Relaxed structures: Im-3m Nb(110) on P-1 Ca2V2O7(001)

12 cells of Nb(110) on 2 of Ca2V2O7(001), with [1-10] along [1-10]; the film is strained by +3.3% and −4.1% in the plane and +1.2% along its normal. The learned potential PET-MAD placed the film on the substrate, for up to three pairs of terminations. DFT then relaxed up to 6 Å on each side of the interface, with the rest of the substrate held and the rest of the film rigid, and the same atoms of each slab alone.

The interface (Ca24Nb60O84V24), relaxed in r2SCAN+rVV10:
192
Lattice="-5.8107 6.8643 0 -7.4866 -6.8643 0 0 0 43.2" pbc="T T F"
O -11.96 0.09 6.767
O -5.311 0.09 6.767
O -9.556 -1.366 7.449
O -2.907 -1.366 7.449
V -10.926 -0.208 7.953
V -4.278 -0.208 7.953
O -7.473 -3.318 8.208
O -6.635 3.547 8.208
O -10.235 1.297 8.516
O -3.586 1.297 8.516
V -8.599 -2.151 8.685
V -7.761 4.713 8.685
Ca -5.304 -3.464 8.945
Ca -4.466 3.4 8.945
O -11.756 -1.103 9.152
O -5.108 -1.103 9.152
Ca -8.079 1.491 9.26
Ca -1.43 1.491 9.26
O -9.685 -3.141 9.587
O -8.847 3.724 9.587
O -7.944 -0.941 9.676
O -1.296 -0.941 9.676
O -7.07 -5.336 10.735
O -6.232 1.528 10.735
O -5.54 -3.123 11.258
Ca -6.15 -0.823 11.251
O -4.702 3.742 11.258
Ca -5.312 6.041 11.251
O -9.16 1.696 11.357
O -2.511 1.696 11.357
O -10.566 -0.656 11.791
O -3.917 -0.656 11.791
Ca -9.816 -2.834 11.866
Ca -3.167 -2.834 11.866
V -6.488 -4.357 11.996
V -5.65 2.507 11.996
V -9.634 0.553 12.458
V -2.985 0.553 12.458
O -8.104 -0.47 12.603
O -1.455 -0.47 12.603
O -7.788 -3.621 12.798
O -6.95 3.243 12.798
O -11.319 1.535 13.054
O -4.67 1.535 13.054
O -6.04 -1.208 13.827
O -5.202 5.656 13.827
O -10.409 -2.916 14.084
O -3.76 -2.916 14.084
O -9.238 0.822 14.261
O -2.589 0.822 14.261
V -7.702 -0.212 14.412
V -1.053 -0.212 14.412
V -5.044 -2.149 14.901
V -4.206 4.715 14.901
O -7.621 -5.845 15.097
Ca -8.399 -3.676 15.096
O -6.783 1.019 15.097
Ca -7.561 3.188 15.096
O -8.191 -1.357 15.51
O -1.543 -1.357 15.51
Ca -11.176 1.222 15.511
Ca -4.528 1.222 15.511
O -6.001 -3.353 15.697
O -5.163 3.511 15.697
O -11.068 -1.122 16.096
O -4.42 -1.122 16.096
O -9.37 1.34 17.066
O -2.721 1.34 17.066
O -8.626 -3.293 17.465
O -7.788 3.571 17.465
O -6.436 -5.29 17.652
Ca -9.262 -1.004 17.651
Ca -2.613 -1.004 17.651
O -5.598 1.575 17.652
Ca -6.228 -2.97 18.066
O -7.006 -0.801 18.065
Ca -5.39 3.894 18.066
O -6.168 6.063 18.065
V -8.745 2.367 18.261
V -2.096 2.367 18.261
V -12.736 0.43 18.75
V -6.087 0.43 18.75
O -11.2 -0.605 18.901
O -4.551 -0.605 18.901
O -4.218 -3.73 19.078
O -3.38 3.134 19.078
O -8.587 -5.439 19.335
O -7.749 1.426 19.335
O -9.119 -1.317 20.108
O -2.47 -1.317 20.108
O -6.814 -2.954 20.339
O -5.992 3.891 20.343
O -12.365 0.631 20.577
O -5.757 0.585 20.583
V -4.183 -0.365 20.701
V -10.805 -0.344 20.709
V -8.17 -2.328 21.135
O -3.278 0.926 21.214
V -7.316 4.557 21.154
O -9.918 0.929 21.347
Ca -4.02 3.066 21.306
Ca -4.893 -3.79 21.372
O -9.174 -3.598 21.674
Ca -1.05 0.98 21.679
Ca -7.673 0.975 21.763
O -8.268 3.271 21.802
O -11.231 -1.464 21.89
O -4.551 -1.484 21.919
O -6.76 5.457 22.512
O -7.692 -1.468 22.554
O -7.084 -4.819 23.226
O -5.781 1.096 23.452
O -3.985 3.318 23.639
O -2.232 1.201 23.658
O -4.881 -3.338 23.903
Ca -5.823 -1.121 23.874
O -8.597 1.251 23.856
Ca -4.801 5.498 23.947
Ca -9.131 -3.44 23.972
Ca -8.315 3.517 24.067
V -6.034 -4.469 24.521
V -4.948 2.167 24.521
O -11.05 0.773 24.917
V -9.223 0.166 25.006
O -6.209 3.375 24.986
V -2.155 0.284 25.063
O -9.884 -1.612 25.211
O -0.351 0.117 25.417
O -7.237 -3.384 25.542
O -4.075 0.676 25.598
O -2.35 -1.635 25.713
O -7.458 -0.472 25.744
Nb -8.076 -5.098 26.924
Nb -8.253 -2.099 26.993
Nb -11.089 1.149 27.01
Nb -6.036 3.016 27.009
Nb -10.935 -1.757 27.055
Nb -5.834 0.103 27.064
Nb -3.365 2.243 27.086
Nb -6.286 5.765 27.097
Nb -5.663 -2.92 27.165
Nb -8.78 3.622 27.207
Nb -3.221 -0.541 27.33
Nb -8.422 0.825 27.296
Nb -6.864 -3.941 29.384
Nb -9.545 -3.352 29.402
Nb -7.072 -1.07 29.441
Nb -12.455 0.06 29.394
Nb -4.729 4.09 29.449
Nb -4.387 -1.614 29.512
Nb -9.77 -0.517 29.455
Nb -1.843 0.675 29.486
Nb -4.573 1.277 29.476
Nb -7.247 1.81 29.51
Nb -9.981 2.387 29.516
Nb -7.449 4.627 29.498
Nb -8.091 -5.068 31.788
Nb -5.596 -2.78 31.788
Nb -8.296 -2.208 31.788
Nb -10.997 -1.636 31.788
Nb -3.1 -0.492 31.788
Nb -5.801 0.08 31.788
Nb -8.501 0.652 31.788
Nb -11.202 1.224 31.788
Nb -3.305 2.368 31.788
Nb -6.006 2.94 31.788
Nb -8.706 3.513 31.788
Nb -6.211 5.801 31.788
Nb -6.846 -3.924 34.164
Nb -9.546 -3.352 34.164
Nb -4.35 -1.636 34.164
Nb -7.051 -1.064 34.164
Nb -9.751 -0.492 34.164
Nb -12.452 0.08 34.164
Nb -1.855 0.652 34.164
Nb -4.555 1.224 34.164
Nb -7.256 1.796 34.164
Nb -9.956 2.368 34.164
Nb -4.76 4.084 34.164
Nb -7.461 4.656 34.164
Nb -8.096 -5.071 36.416
Nb -5.6 -2.783 36.416
Nb -8.301 -2.211 36.416
Nb -11.001 -1.639 36.416
Nb -3.105 -0.495 36.416
Nb -5.805 0.077 36.416
Nb -8.506 0.649 36.416
Nb -11.206 1.221 36.416
Nb -3.31 2.365 36.416
Nb -6.01 2.937 36.416
Nb -8.711 3.509 36.416
Nb -6.215 5.797 36.416

The strained slab of Im-3m Nb(110) alone (Nb60), relaxed in r2SCAN+rVV10:
60
Lattice="-5.8107 6.8643 0 -7.4866 -6.8643 0 0 0 22.4" pbc="T T F"
Nb -8.1 -5.08 6.602
Nb -5.606 -2.793 6.601
Nb -8.305 -2.22 6.603
Nb -11.007 -1.648 6.602
Nb -3.11 -0.506 6.602
Nb -5.809 0.067 6.603
Nb -8.511 0.639 6.602
Nb -11.212 1.212 6.602
Nb -3.316 2.355 6.603
Nb -6.013 2.926 6.601
Nb -8.715 3.499 6.603
Nb -6.219 5.787 6.603
Nb -6.854 -3.938 8.838
Nb -9.554 -3.366 8.838
Nb -4.358 -1.65 8.838
Nb -7.059 -1.078 8.838
Nb -9.759 -0.506 8.838
Nb -12.46 0.066 8.838
Nb -1.863 0.638 8.838
Nb -4.563 1.209 8.839
Nb -7.263 1.782 8.838
Nb -9.965 2.354 8.838
Nb -4.769 4.07 8.838
Nb -7.468 4.642 8.838
Nb -8.103 -5.083 11.201
Nb -5.608 -2.795 11.201
Nb -8.308 -2.223 11.201
Nb -11.009 -1.651 11.201
Nb -3.112 -0.507 11.201
Nb -5.813 0.065 11.201
Nb -8.513 0.637 11.201
Nb -11.214 1.209 11.201
Nb -3.317 2.353 11.201
Nb -6.018 2.925 11.201
Nb -8.718 3.497 11.201
Nb -6.223 5.785 11.201
Nb -6.858 -3.939 13.577
Nb -9.559 -3.367 13.577
Nb -4.363 -1.651 13.577
Nb -7.063 -1.079 13.577
Nb -9.763 -0.507 13.577
Nb -12.464 0.065 13.577
Nb -1.867 0.637 13.577
Nb -4.567 1.209 13.577
Nb -7.268 1.781 13.577
Nb -9.968 2.353 13.577
Nb -4.772 4.069 13.577
Nb -7.473 4.641 13.577
Nb -8.108 -5.086 15.829
Nb -5.613 -2.798 15.829
Nb -8.313 -2.226 15.829
Nb -11.013 -1.654 15.829
Nb -3.117 -0.51 15.829
Nb -5.817 0.062 15.829
Nb -8.518 0.634 15.829
Nb -11.218 1.206 15.829
Nb -3.322 2.35 15.829
Nb -6.022 2.922 15.829
Nb -8.723 3.494 15.829
Nb -6.227 5.782 15.829

The interface (Ca24Nb60O84V24), relaxed in r2SCAN+rVV10:
192
Lattice="-5.8107 6.8643 0 -7.4866 -6.8643 0 0 0 43.2" pbc="T T F"
O -9.728 1.613 7.171
O -3.079 1.612 7.171
O -6.967 -5.046 7.699
O -6.13 1.818 7.699
O -9.128 -2.9 7.781
O -8.29 3.964 7.781
O -7.346 -0.619 7.949
O -0.697 -0.619 7.949
Ca -9.603 -0.601 8.01
Ca -2.954 -0.601 8.01
Ca -6.82 -2.84 8.35
V -9.213 2.631 8.366
V -2.564 2.631 8.366
Ca -5.982 4.024 8.35
V -7.412 -6.197 8.754
V -6.574 0.667 8.754
O -11.643 -0.338 8.984
O -4.994 -0.338 8.984
O -4.764 -3.603 9.207
O -3.926 3.261 9.207
O -8.23 1.524 9.382
O -1.582 1.524 9.382
O -9.583 -1.09 10.274
O -2.934 -1.09 10.274
O -6.997 -5.925 10.614
O -7.34 -2.836 10.554
O -6.159 0.939 10.614
O -6.502 4.028 10.554
V -11.323 -0.07 10.81
V -4.674 -0.07 10.81
V -8.626 -2.046 11.341
V -7.788 4.818 11.341
Ca -5.306 -3.579 11.503
O -10.358 1.102 11.52
O -3.709 1.102 11.52
Ca -4.468 3.286 11.503
O -11.794 -1.241 11.88
O -5.146 -1.241 11.88
Ca -8.092 1.322 11.879
Ca -1.443 1.322 11.879
O -9.59 -3.248 12.117
O -8.752 3.616 12.117
O -7.99 -1.013 12.507
O -1.341 -1.013 12.507
O -7.129 -5.415 13.477
O -6.291 1.449 13.477
O -5.547 -3.184 13.876
O -4.709 3.68 13.876
Ca -6.183 -0.895 14.062
O -9.168 1.684 14.063
O -2.519 1.684 14.063
Ca -5.345 5.969 14.062
Ca -9.798 -2.861 14.477
Ca -3.149 -2.861 14.477
O -10.576 -0.692 14.476
O -3.928 -0.692 14.476
V -6.504 -4.388 14.673
V -5.667 2.476 14.673
V -9.658 0.539 15.161
V -3.009 0.539 15.161
O -8.121 -0.496 15.312
O -1.473 -0.496 15.312
O -7.788 -3.621 15.489
O -6.95 3.243 15.489
O -11.319 1.535 15.746
O -4.67 1.535 15.746
O -6.04 -1.208 16.519
O -5.202 5.656 16.519
O -10.409 -2.916 16.776
O -3.76 -2.916 16.776
O -9.238 0.822 16.953
O -2.589 0.822 16.953
V -7.702 -0.212 17.104
V -1.053 -0.212 17.104
V -5.044 -2.149 17.592
V -4.206 4.715 17.592
O -7.621 -5.845 17.789
Ca -8.399 -3.676 17.788
O -6.783 1.019 17.789
Ca -7.561 3.188 17.788
O -8.191 -1.357 18.202
O -1.543 -1.357 18.202
Ca -11.176 1.222 18.203
Ca -4.528 1.222 18.203
O -6.001 -3.353 18.389
O -5.163 3.511 18.389
O -11.068 -1.122 18.788
O -4.42 -1.122 18.788
O -9.37 1.34 19.758
O -2.721 1.34 19.758
O -8.651 -3.246 20.131
O -7.786 3.598 20.137
Ca -2.564 -0.976 20.334
O -6.331 -5.388 20.414
Ca -9.174 -0.952 20.357
O -5.448 1.433 20.467
Ca -6.307 -3.05 20.738
Ca -5.451 3.804 20.758
V -8.765 2.398 20.916
V -2.124 2.404 20.908
O -6.162 5.979 20.991
O -6.972 -0.891 21.099
V -12.536 0.283 21.51
V -5.825 0.263 21.594
O -4.273 -3.728 21.726
O -11.068 -0.753 21.691
O -4.391 -0.802 21.805
O -3.421 3.094 21.788
O -8.616 -5.402 21.909
O -7.811 1.465 21.963
O -7.001 -3.165 23.133
O -6.04 3.817 23.096
O -9.145 -1.364 23.175
O -2.467 -1.263 23.322
O -12.262 0.701 23.297
O -5.54 0.745 23.395
V -10.819 -0.592 23.573
V -4.206 -0.612 23.709
Ca -5.039 -4.098 23.805
Ca -4.218 2.812 23.893
Ca -7.829 0.771 24.028
Ca -1.218 0.775 23.952
V -8.243 -2.613 24.13
V -7.235 4.413 24.149
O -10.066 0.762 24.621
O -8.351 3.042 24.648
O -9.509 -3.812 24.733
O -11.306 -1.736 24.828
O -4.764 -1.815 24.907
O -6.442 5.856 25.121
O -3.349 0.583 25.172
O -7.937 -1.28 25.45
Nb -9.88 -2.179 26.57
Nb -10.097 0.841 26.644
Nb -2.239 1.965 26.639
Nb -7.663 3.041 26.631
Nb -5.125 5.148 26.564
Nb -4.465 -3.085 26.713
Nb -2.008 -0.864 26.73
Nb -4.694 -0.357 26.659
Nb -6.958 -5.454 26.861
Nb -7.128 -2.706 26.858
Nb -5.012 2.42 26.943
Nb -7.454 0.143 26.981
Nb -11.369 -0.451 28.981
Nb -0.737 0.184 29.01
Nb -3.669 3.624 29.029
Nb -5.747 -4.412 29.06
Nb -8.448 -3.835 29.08
Nb -3.257 -2.082 29.052
Nb -5.942 -1.537 29.091
Nb -8.711 -0.958 29.103
Nb -3.436 0.731 29.093
Nb -6.18 1.369 29.122
Nb -8.871 1.945 29.071
Nb -6.378 4.21 29.061
Nb -7.009 -5.529 31.416
Nb -4.513 -3.241 31.416
Nb -7.214 -2.669 31.416
Nb -9.914 -2.097 31.416
Nb -2.018 -0.953 31.416
Nb -4.718 -0.381 31.416
Nb -7.419 0.191 31.416
Nb -10.119 0.763 31.416
Nb -2.223 1.908 31.416
Nb -4.923 2.48 31.416
Nb -7.624 3.052 31.416
Nb -5.128 5.34 31.416
Nb -5.764 -4.385 33.792
Nb -8.464 -3.813 33.792
Nb -3.268 -2.097 33.792
Nb -5.968 -1.525 33.792
Nb -8.669 -0.953 33.792
Nb -11.369 -0.381 33.792
Nb -0.773 0.191 33.792
Nb -3.473 0.763 33.792
Nb -6.173 1.335 33.792
Nb -8.874 1.907 33.792
Nb -3.678 3.623 33.792
Nb -6.378 4.195 33.792
Nb -7.014 -5.532 36.044
Nb -4.518 -3.244 36.044
Nb -7.218 -2.672 36.044
Nb -9.919 -2.1 36.044
Nb -2.023 -0.956 36.044
Nb -4.723 -0.384 36.044
Nb -7.423 0.188 36.044
Nb -10.124 0.76 36.044
Nb -2.228 1.904 36.044
Nb -4.928 2.476 36.044
Nb -7.628 3.048 36.044
Nb -5.133 5.336 36.044
